Relaxed structures from a DFT study of gaseous FeO2; name: iron dioxide

They can include metastable forms and fragments. An ion may have rearranged or come apart. Learned potentials proposed many of the starting structures.

The neutral form of FeO2 (1 Fe and 2 O atoms, quintet), relaxed in ωB97X-D3(BJ):
3
pbc="F F F"
Fe -0.35 0.312 -0.283
O -0.577 -1.251 -0.137
O 0.927 0.939 0.419

The cation of FeO2 (1 Fe and 2 O atoms, charge +1, quartet), relaxed in ωB97X-D3(BJ):
3
pbc="F F F"
Fe -0.771 0.662 -0.649
O 0.027 -0.86 0.209
O 0.744 0.197 0.44

The anion of FeO2 (1 Fe and 2 O atoms, charge -1, sextet), relaxed in ωB97X-D3(BJ):
3
pbc="F F F"
Fe 0.101 0.111 0.173
O 0.236 1.239 -1.085
O -0.337 -1.35 0.913
